Relaxed structures from a DFT study of Cl on O's site in amorphous In-Ga oxide (In:Ga = 3:1)

They can include metastable forms and reference structures, such as a clean host or a free molecule. Learned potentials proposed many of the starting structures, and made any amorphous part.

A periodic cell (ClGa18In54O107, charge +1), relaxed in r2SCAN:
180
Lattice="13.2629 0 0 0 13.2629 0 0 0 13.2629" pbc="T T T"
O 8.739 5.991 0.097
O 4.329 10.051 0.102
O 1.472 1.343 0.183
O 8.99 1.046 0.417
O 5.186 7.502 0.43
Ga 7.231 1.489 0.522
O 10.608 8.767 0.49
In 12.145 4.707 0.847
O 4.022 12.685 0.798
O 7.632 9.147 0.923
O 0.811 4.029 1.023
O 12.306 11.721 0.974
In 7.4 4.783 1.089
O 0.995 9.253 1.139
In 2.556 10.805 1.128
O 9.463 11.363 1.11
In 10.254 2.211 1.508
In 4.011 6.096 1.462
In 8.999 7.688 1.458
O 3.077 2.797 1.637
O 1.977 6.683 1.61
O 6.323 11.428 1.648
In 5.546 9.254 1.664
O 5.543 4.762 1.863
In 11.166 10.201 1.973
O 6.465 1.417 2.21
O 8.64 3.56 2.313
Cl 11.119 6.503 2.339
O 1.501 12.248 2.287
In 1.724 1.315 2.359
O 11.549 3.487 2.357
In 8.096 10.74 2.628
In 5.206 12.953 2.603
In 4.732 3.083 2.779
O 7.948 6.35 2.761
In 0.617 7.911 2.79
In 1.44 4.703 2.867
Ga 12.985 12.322 2.945
O 12.997 0.899 2.986
O 3.57 10.311 3.004
O 4.619 7.638 3.075
O 9.583 9.191 3.072
O 3.47 0.589 3.443
O 9.959 1.396 3.418
O 11.261 11.813 3.381
O 3.426 4.833 3.498
O 12.427 9.258 3.535
O 6.64 9.358 3.577
In 9.483 5.071 3.688
O 0.256 6.103 3.834
In 7.872 2.162 3.923
O 1.003 3.022 4.027
In 6.53 7.203 4.026
Ga 3.514 8.73 4.133
In 2.653 11.987 4.103
Ga 10.028 12.936 4.14
In 12.123 2.378 4.205
O 8.42 12.099 4.155
O 1.691 8.681 4.397
O 5.776 2.582 4.463
O 5.61 12.076 4.476
O 0.526 11.713 4.699
In 10.728 8.793 4.819
O 11.023 4.143 4.881
O 5.779 5.46 5.037
Ga 5.945 10.337 5.018
O 8.301 3.968 5.072
O 9.96 6.742 5.061
Ga 3.937 5.333 5.182
Ga 0.269 9.896 5.209
In 12.219 5.806 5.543
O 4.452 9.406 5.58
O 10.916 0.203 5.676
O 8.254 1.153 5.699
O 3.443 7.014 5.731
O 6.934 7.702 6.007
O 12.543 7.838 5.986
O 11.878 10.37 6.048
In 7.069 12.739 5.999
O 2.713 1.477 6.073
In 4.738 1.986 6.135
In 1.444 3.156 6.112
O 2.964 11.847 6.081
Ga 6.91 4.587 6.169
O 12.666 2.451 6.277
O 3.582 3.98 6.398
In 1.423 7.442 6.413
O 0.92 5.273 6.525
O 9.512 9.235 6.491
O 6.94 10.672 6.511
In 9.862 3.984 6.676
In 12.33 12.315 6.726
In 8.81 7.198 6.797
O 1.304 9.527 6.811
O 5.446 0.309 7.037
In 5.074 7.805 6.972
Ga 2.415 0.027 7.062
Ga 9.658 0.655 7.06
O 6.216 3.262 7.262
O 8.177 5.206 7.412
O 11.162 5.419 7.356
Ga 8.535 10.509 7.543
O 8.647 12.424 7.499
In 3.025 10.396 7.561
O 0.652 0.124 7.699
O 9.421 2.375 7.879
In 11.474 9.373 7.901
O 5.324 6.051 8.054
O 11.181 0.277 8.255
In 12.61 1.92 8.278
O 1.204 3.116 8.31
O 4.632 9.345 8.322
In 4.523 4.088 8.364
Ga 1.297 5.141 8.438
O 1.935 6.956 8.406
O 9.995 7.557 8.498
O 12.536 11.161 8.633
O 3.05 12.409 8.592
O 7.511 9.1 8.785
O 4.039 2.049 8.879
In 7.651 2.995 8.9
Ga 11.538 6.404 8.888
O 9.864 10.4 8.944
In 4.94 0.095 9.064
O 12.515 8.009 9.057
O 12.95 5.175 9.288
O 6.382 11.816 9.319
Ga 6.019 10.024 9.388
In 0.969 12.178 9.527
O 2.897 4.644 9.647
O 1.956 10.202 9.581
Ga 8.845 8.259 9.758
O 6.677 1.353 9.86
In 6.21 6.138 9.899
In 1.159 8.22 9.912
In 10.933 12.022 9.864
In 2.365 2.539 10.039
O 6.024 4.045 10.013
O 12.173 2.247 10.277
O 8.07 6.606 10.359
O 1.696 0.65 10.635
O 8.909 3.496 10.552
O 11.054 6.222 10.734
In 7.625 12.921 10.686
O 9.632 0.196 10.931
O 4.605 6.66 11.036
O 5.273 9.542 11.003
O 12.766 12.556 11.058
Ga 3.069 5.649 11.227
O 1.373 6.411 11.225
In 3.297 10.519 11.175
O 4.324 12.384 11.177
In 10.351 2.199 11.272
In 12.908 4.925 11.3
O 9.521 8.606 11.37
In 5.693 2.497 11.467
In 9.335 5.305 11.496
O 1.074 3.363 11.64
O 13.2 8.966 11.697
O 2.753 8.535 11.789
In 0.03 1.305 11.876
O 3.664 2.299 11.899
O 10.78 11.081 11.88
O 7.474 11.284 11.929
In 11.403 7.937 11.974
Ga 4.591 8.209 12.117
In 2.99 0.265 12.416
O 6.382 0.563 12.439
O 11.063 4.043 12.401
In 13.029 10.932 12.446
O 1.855 11.482 12.462
In 8.961 10.085 12.693
O 3.27 4.942 12.919
In 5.657 11.774 12.88
O 11.467 1.325 12.994
O 6.952 3.174 13.026
O 12.648 6.426 12.99
In 1.237 7.629 13.033
In 10.463 12.744 13.146
Ga 2.272 3.314 13.217

A periodic cell (ClGa18In54O107, charge +1), relaxed in HSE06:
180
Lattice="13.2629 0 0 0 13.2629 0 0 0 13.2629" pbc="T T T"
O 8.708 5.984 0.076
O 4.312 10.065 0.107
O 1.463 1.323 0.177
O 8.993 1.041 0.417
O 5.168 7.527 0.421
Ga 7.231 1.472 0.528
O 10.592 8.763 0.484
In 12.168 4.672 0.844
O 3.994 12.696 0.807
O 7.63 9.147 0.903
O 12.26 11.695 0.886
O 0.839 4.043 1.039
In 7.408 4.768 1.085
O 0.996 9.22 1.144
In 2.527 10.784 1.127
O 9.45 11.358 1.087
In 4.018 6.114 1.441
In 8.986 7.694 1.442
In 10.221 2.199 1.53
O 1.998 6.687 1.61
In 5.552 9.262 1.644
O 6.307 11.428 1.642
O 3.084 2.74 1.653
O 5.543 4.772 1.829
In 11.175 10.213 1.945
O 6.466 1.4 2.213
In 1.77 1.209 2.318
O 11.598 3.403 2.317
O 8.648 3.579 2.323
Cl 11.071 6.445 2.288
O 1.452 12.174 2.326
In 8.094 10.742 2.598
In 5.197 12.946 2.607
In 4.732 3.121 2.767
O 7.946 6.366 2.764
In 0.618 7.918 2.8
In 1.462 4.72 2.872
O 9.587 9.208 3.041
O 3.562 10.295 2.99
O 13.107 0.885 3.128
O 4.633 7.629 3.067
Ga 13.012 12.312 3.125
O 11.266 11.838 3.346
O 9.917 1.379 3.412
O 3.438 0.489 3.454
O 3.443 4.832 3.505
O 12.405 9.257 3.515
O 6.646 9.354 3.551
In 9.465 5.104 3.708
O 0.214 6.099 3.764
In 7.864 2.172 3.925
In 6.524 7.212 4.021
O 0.994 3.123 4.095
Ga 3.53 8.721 4.117
In 2.649 11.905 4.121
O 8.438 12.044 4.149
Ga 10.011 12.932 4.137
In 12.193 2.448 4.201
O 5.752 2.576 4.441
O 1.716 8.655 4.392
O 5.634 12.066 4.465
In 10.702 8.852 4.795
O 0.532 11.632 4.78
O 11.035 4.184 4.863
O 5.805 5.459 5.038
O 10.006 6.794 5.048
Ga 5.969 10.328 5.001
O 8.315 3.967 5.071
Ga 3.968 5.323 5.189
Ga 0.252 9.78 5.277
In 12.243 5.857 5.511
O 4.489 9.378 5.547
O 10.9 0.149 5.682
O 8.244 1.125 5.66
O 3.475 6.991 5.766
O 12.671 7.875 5.91
O 6.946 7.694 5.995
In 7.054 12.737 5.993
O 2.725 1.506 6.106
In 4.745 2.017 6.137
In 1.444 3.172 6.146
O 11.868 10.341 6.08
O 2.989 11.844 6.09
Ga 6.942 4.606 6.18
O 12.653 2.47 6.293
O 3.608 3.985 6.417
O 0.926 5.287 6.545
In 1.486 7.423 6.459
O 9.503 9.252 6.484
O 6.942 10.676 6.504
In 9.899 4.017 6.672
In 12.319 12.293 6.734
In 8.836 7.226 6.773
O 1.369 9.495 6.832
Ga 2.414 0.028 7.043
O 5.455 0.349 7.032
Ga 9.647 0.657 7.041
In 5.103 7.808 6.973
O 6.24 3.291 7.278
O 11.188 5.476 7.324
O 8.228 5.252 7.367
Ga 8.529 10.532 7.54
O 8.617 12.447 7.489
In 3.036 10.415 7.588
O 0.65 0.114 7.679
O 9.396 2.398 7.828
In 11.439 9.409 7.947
O 5.339 6.065 8.084
O 11.172 0.291 8.239
In 12.617 1.901 8.27
O 1.197 3.121 8.33
O 4.651 9.361 8.291
In 4.536 4.096 8.378
Ga 1.279 5.14 8.461
O 1.927 6.944 8.455
O 9.984 7.584 8.501
O 12.533 11.183 8.633
O 3.048 12.428 8.586
O 7.516 9.134 8.817
O 4.048 2.067 8.909
In 7.656 2.966 8.916
Ga 11.537 6.427 8.885
O 9.867 10.465 8.915
In 4.938 0.114 9.045
O 12.525 8.022 9.01
O 12.931 5.183 9.306
O 6.351 11.836 9.337
Ga 6.008 10.04 9.395
In 0.969 12.19 9.514
O 1.948 10.217 9.599
O 2.902 4.635 9.657
Ga 8.813 8.225 9.772
O 6.668 1.356 9.879
In 6.193 6.119 9.936
In 1.142 8.23 9.921
In 10.917 12.068 9.853
O 6.034 4.034 10.027
In 2.366 2.542 10.051
O 12.173 2.212 10.261
O 8.053 6.586 10.367
O 8.934 3.498 10.542
O 1.689 0.657 10.633
O 11.038 6.248 10.731
In 7.605 12.921 10.706
O 9.596 0.23 10.883
O 5.226 9.535 10.983
O 12.768 12.555 11.035
O 4.592 6.648 11.057
Ga 3.057 5.636 11.239
O 1.37 6.411 11.238
In 3.274 10.521 11.199
O 4.3 12.373 11.195
In 10.362 2.192 11.261
In 12.913 4.936 11.309
O 9.519 8.624 11.357
In 5.686 2.49 11.481
In 9.345 5.298 11.493
O 1.068 3.359 11.651
O 13.169 8.956 11.689
O 2.729 8.536 11.8
O 10.729 11.121 11.833
In 0.025 1.301 11.866
O 3.663 2.287 11.907
O 7.434 11.282 11.93
In 11.383 7.927 11.996
Ga 4.564 8.212 12.108
In 2.982 0.26 12.408
O 6.373 0.559 12.447
O 11.097 4.053 12.38
In 13.006 10.93 12.396
O 1.832 11.47 12.476
In 8.946 10.102 12.669
O 3.271 4.923 12.925
In 5.628 11.786 12.888
O 11.458 1.32 12.966
O 6.945 3.157 13.037
O 12.646 6.412 12.993
In 1.225 7.616 13.041
Ga 2.272 3.302 13.233
In 10.49 12.733 13.159
